Relaxed structures: Fm-3m SrCl2(111) on P42/ncm AuI(001)

7 cells of SrCl2(111) on 8 of AuI(001), with [1-21] along [100]; the film is strained by +0.3% and −0.7% in the plane and +0.4% along its normal. The learned potential PET-MAD placed the film on the substrate, for up to three pairs of terminations. DFT then relaxed up to 6 Å on each side of the interface, with the rest of the substrate held and the rest of the film rigid, and the same atoms of each slab alone.

The interface (48 Au, 70 Cl, 48 I and 35 Sr atoms), relaxed in r2SCAN+rVV10:
201
Lattice="-8.5554 0 0 -4.2777 -17.1108 0 0 0 53.76" pbc="T T F"
I -8.555 -14.968 7.134
I -4.277 -14.968 7.134
I -8.555 -10.69 7.134
I -4.277 -10.69 7.134
I -8.555 -6.413 7.134
I -4.277 -6.413 7.134
I -8.555 -2.135 7.134
I -4.277 -2.135 7.134
Au -11.767 -16.039 9.298
Au -7.489 -16.039 9.298
Au -9.621 -13.901 9.3
Au -5.343 -13.901 9.3
Au -7.489 -11.761 9.298
Au -3.212 -11.761 9.298
Au -9.621 -9.623 9.3
Au -5.343 -9.623 9.3
Au -7.489 -7.484 9.298
Au -3.212 -7.484 9.298
Au -9.621 -5.345 9.3
Au -5.343 -5.345 9.3
Au -7.489 -3.206 9.298
Au -3.212 -3.206 9.298
Au -5.343 -1.068 9.3
Au -1.066 -1.068 9.3
I -10.694 -12.833 11.459
I -6.417 -12.833 11.459
I -6.417 -8.555 11.459
I -2.139 -8.555 11.459
I -6.417 -4.278 11.459
I -2.139 -4.278 11.459
I -6.417 0 11.459
I -2.139 0 11.459
I -8.555 -14.972 14.166
I -4.278 -14.972 14.166
I -8.555 -10.694 14.166
I -4.278 -10.694 14.166
I -8.555 -6.417 14.166
I -4.278 -6.417 14.166
I -8.555 -2.139 14.166
I -4.278 -2.139 14.166
Au -9.625 -16.041 16.313
Au -5.347 -16.041 16.313
Au -11.764 -13.902 16.313
Au -7.486 -13.902 16.313
Au -9.625 -11.764 16.313
Au -5.347 -11.764 16.313
Au -7.486 -9.625 16.313
Au -3.208 -9.625 16.313
Au -9.625 -7.486 16.313
Au -5.347 -7.486 16.313
Au -7.486 -5.347 16.313
Au -3.208 -5.347 16.313
Au -5.347 -3.208 16.313
Au -1.069 -3.208 16.313
Au -7.486 -1.069 16.313
Au -3.208 -1.069 16.313
I -10.694 -12.833 18.459
I -6.417 -12.833 18.459
I -6.417 -8.555 18.459
I -2.139 -8.555 18.459
I -6.417 -4.278 18.459
I -2.139 -4.278 18.459
I -6.417 0 18.459
I -2.139 0 18.459
I -8.565 -14.974 21.216
I -4.272 -14.987 21.158
I -8.548 -10.724 21.21
I -4.29 -10.689 21.157
I -8.541 -6.453 21.18
I -4.299 -6.401 21.165
I -8.532 -2.172 21.161
I -4.298 -2.123 21.189
Au -7.462 -16.067 23.331
Au -11.78 -16.031 23.334
Au -5.323 -13.914 23.315
Au -3.239 -11.746 23.321
Au -9.629 -9.625 23.328
Au -5.341 -9.633 23.326
Au -7.48 -7.505 23.346
Au -3.231 -7.476 23.305
Au -5.35 -5.352 23.339
Au -9.611 -5.35 23.3
Au -7.486 -3.215 23.341
Au -3.206 -3.214 23.307
Au -1.036 -1.081 23.298
Au -9.638 -13.897 23.355
Au -7.464 -11.796 23.35
Au -5.353 -1.069 23.355
I -2.13 -4.283 25.447
I -10.657 -17.027 25.488
I -6.388 -12.899 25.485
I -10.673 -12.731 25.477
I -6.394 -8.581 25.489
I -2.132 -8.495 25.454
I -6.382 -4.251 25.492
I -2.112 -0.06 25.462
Cl -4.282 -15.336 28.34
Cl -4.288 -10.473 28.332
Cl -8.54 -8.004 28.437
Cl -4.282 -5.601 28.37
Cl -8.547 -3.104 28.388
Cl -4.271 -0.705 28.423
Cl -8.543 -12.912 28.453
Sr -11.42 -12.909 29.448
Sr -7.135 -0.679 29.45
Sr -7.119 -15.355 29.469
Sr -7.118 -10.46 29.466
Sr -2.861 -8.03 29.456
Sr -7.123 -5.567 29.46
Sr -2.849 -3.139 29.463
Cl -9.986 -15.356 30.445
Cl -9.99 -10.463 30.444
Cl -1.426 -5.569 30.446
Cl -5.695 -3.138 30.45
Cl -5.684 -12.907 30.455
Cl -5.686 -8.026 30.455
Cl -1.413 -0.679 30.451
Cl -7.145 -15.351 32.444
Cl -11.418 -12.909 32.444
Cl -7.146 -10.465 32.443
Cl -2.862 -8.018 32.445
Cl -7.144 -5.578 32.442
Cl -2.864 -3.128 32.444
Cl -7.142 -0.69 32.442
Sr -9.993 -15.353 33.449
Sr -5.716 -12.908 33.449
Sr -9.993 -10.464 33.449
Sr -5.716 -8.02 33.449
Sr -1.438 -5.575 33.449
Sr -5.716 -3.131 33.449
Sr -1.438 -0.686 33.449
Cl -4.283 -15.353 34.462
Cl -8.561 -12.909 34.462
Cl -4.283 -10.464 34.462
Cl -8.561 -8.02 34.462
Cl -4.283 -5.576 34.462
Cl -8.561 -3.131 34.462
Cl -4.283 -0.687 34.462
Cl -10.001 -15.353 36.469
Cl -5.723 -12.909 36.469
Cl -10.001 -10.464 36.469
Cl -5.723 -8.02 36.469
Cl -1.445 -5.576 36.469
Cl -5.723 -3.131 36.469
Cl -1.445 -0.687 36.469
Sr -4.29 -15.353 37.483
Sr -8.567 -12.908 37.483
Sr -4.29 -10.464 37.483
Sr -8.567 -8.02 37.483
Sr -4.29 -5.575 37.483
Sr -8.567 -3.131 37.483
Sr -4.29 -0.686 37.483
Cl -7.135 -15.353 38.496
Cl -11.412 -12.909 38.496
Cl -7.135 -10.464 38.496
Cl -2.857 -8.02 38.496
Cl -7.135 -5.576 38.496
Cl -2.857 -3.131 38.496
Cl -7.135 -0.687 38.496
Cl -4.297 -15.353 40.503
Cl -8.575 -12.909 40.503
Cl -4.297 -10.464 40.503
Cl -8.575 -8.02 40.503
Cl -4.297 -5.576 40.503
Cl -8.575 -3.131 40.503
Cl -4.297 -0.687 40.503
Sr -7.141 -15.353 41.517
Sr -11.419 -12.908 41.517
Sr -7.141 -10.464 41.517
Sr -2.864 -8.02 41.517
Sr -7.141 -5.575 41.517
Sr -2.864 -3.131 41.517
Sr -7.141 -0.686 41.517
Cl -9.994 -15.354 42.522
Cl -5.716 -12.909 42.522
Cl -9.994 -10.465 42.522
Cl -5.716 -8.021 42.522
Cl -1.438 -5.576 42.522
Cl -5.716 -3.132 42.522
Cl -1.438 -0.687 42.522
Cl -7.159 -15.353 44.518
Cl -11.436 -12.909 44.518
Cl -7.159 -10.464 44.518
Cl -2.881 -8.02 44.518
Cl -7.159 -5.575 44.518
Cl -2.881 -3.131 44.518
Cl -7.159 -0.687 44.518
Sr -10.009 -15.355 45.522
Sr -5.731 -12.911 45.522
Sr -10.009 -10.466 45.522
Sr -5.731 -8.022 45.522
Sr -1.453 -5.577 45.522
Sr -5.731 -3.133 45.522
Sr -1.453 -0.689 45.522
Cl -4.303 -15.35 46.63
Cl -8.581 -12.905 46.63
Cl -4.303 -10.461 46.63
Cl -8.581 -8.017 46.63
Cl -4.303 -5.572 46.63
Cl -8.581 -3.128 46.63
Cl -4.303 -0.683 46.63

The strained slab of Fm-3m SrCl2(111) alone (70 Cl and 35 Sr atoms), relaxed in r2SCAN+rVV10:
105
Lattice="-8.5554 0 0 -4.2777 -17.1108 0 0 0 32" pbc="T T F"
Cl -4.27 -15.351 6.855
Cl -8.542 -12.909 6.859
Cl -4.272 -10.466 6.853
Cl -8.543 -8.019 6.857
Cl -4.269 -5.578 6.854
Cl -8.543 -3.128 6.856
Cl -4.266 -0.688 6.856
Sr -7.127 -15.352 7.964
Sr -11.406 -12.908 7.962
Sr -7.124 -10.463 7.963
Sr -2.847 -8.018 7.963
Sr -7.121 -5.574 7.963
Sr -2.845 -3.129 7.964
Sr -7.125 -0.686 7.962
Cl -9.974 -15.353 8.966
Cl -5.692 -12.909 8.969
Cl -9.974 -10.463 8.965
Cl -5.69 -8.021 8.968
Cl -1.416 -5.572 8.964
Cl -5.691 -3.133 8.965
Cl -1.414 -0.684 8.967
Cl -7.141 -15.353 10.962
Cl -11.415 -12.908 10.962
Cl -7.141 -10.464 10.961
Cl -2.86 -8.018 10.961
Cl -7.14 -5.576 10.961
Cl -2.861 -3.129 10.961
Cl -7.139 -0.688 10.961
Sr -9.99 -15.352 11.965
Sr -5.712 -12.908 11.965
Sr -9.99 -10.464 11.965
Sr -5.712 -8.019 11.965
Sr -1.435 -5.575 11.965
Sr -5.712 -3.13 11.965
Sr -1.435 -0.686 11.965
Cl -4.28 -15.353 12.979
Cl -8.557 -12.908 12.979
Cl -4.28 -10.464 12.979
Cl -8.557 -8.02 12.979
Cl -4.28 -5.575 12.979
Cl -8.557 -3.131 12.979
Cl -4.28 -0.686 12.979
Cl -9.997 -15.353 14.986
Cl -5.72 -12.909 14.986
Cl -9.997 -10.464 14.986
Cl -5.72 -8.02 14.986
Cl -1.442 -5.575 14.986
Cl -5.72 -3.131 14.986
Cl -1.442 -0.686 14.986
Sr -4.287 -15.352 16
Sr -8.564 -12.908 16
Sr -4.287 -10.464 16
Sr -8.564 -8.019 16
Sr -4.287 -5.575 16
Sr -8.564 -3.13 16
Sr -4.287 -0.686 16
Cl -7.132 -15.353 17.013
Cl -11.409 -12.908 17.013
Cl -7.132 -10.464 17.013
Cl -2.854 -8.02 17.013
Cl -7.132 -5.575 17.013
Cl -2.854 -3.131 17.013
Cl -7.132 -0.686 17.013
Cl -4.294 -15.353 19.02
Cl -8.571 -12.909 19.02
Cl -4.294 -10.464 19.02
Cl -8.571 -8.02 19.02
Cl -4.294 -5.575 19.02
Cl -8.571 -3.131 19.02
Cl -4.294 -0.686 19.02
Sr -7.138 -15.352 20.034
Sr -11.416 -12.908 20.034
Sr -7.138 -10.464 20.034
Sr -2.861 -8.019 20.034
Sr -7.138 -5.575 20.034
Sr -2.861 -3.13 20.034
Sr -7.138 -0.686 20.034
Cl -9.991 -15.353 21.038
Cl -5.713 -12.909 21.038
Cl -9.991 -10.465 21.038
Cl -5.713 -8.02 21.038
Cl -1.435 -5.576 21.038
Cl -5.713 -3.131 21.038
Cl -1.435 -0.687 21.038
Cl -7.155 -15.353 23.035
Cl -11.433 -12.908 23.035
Cl -7.155 -10.464 23.035
Cl -2.878 -8.02 23.035
Cl -7.155 -5.575 23.035
Cl -2.878 -3.131 23.035
Cl -7.155 -0.686 23.035
Sr -10.005 -15.355 24.039
Sr -5.728 -12.91 24.039
Sr -10.005 -10.466 24.039
Sr -5.728 -8.021 24.039
Sr -1.45 -5.577 24.039
Sr -5.728 -3.133 24.039
Sr -1.45 -0.688 24.039
Cl -4.3 -15.35 25.147
Cl -8.578 -12.905 25.147
Cl -4.3 -10.461 25.147
Cl -8.578 -8.016 25.147
Cl -4.3 -5.572 25.147
Cl -8.578 -3.127 25.147
Cl -4.3 -0.683 25.147
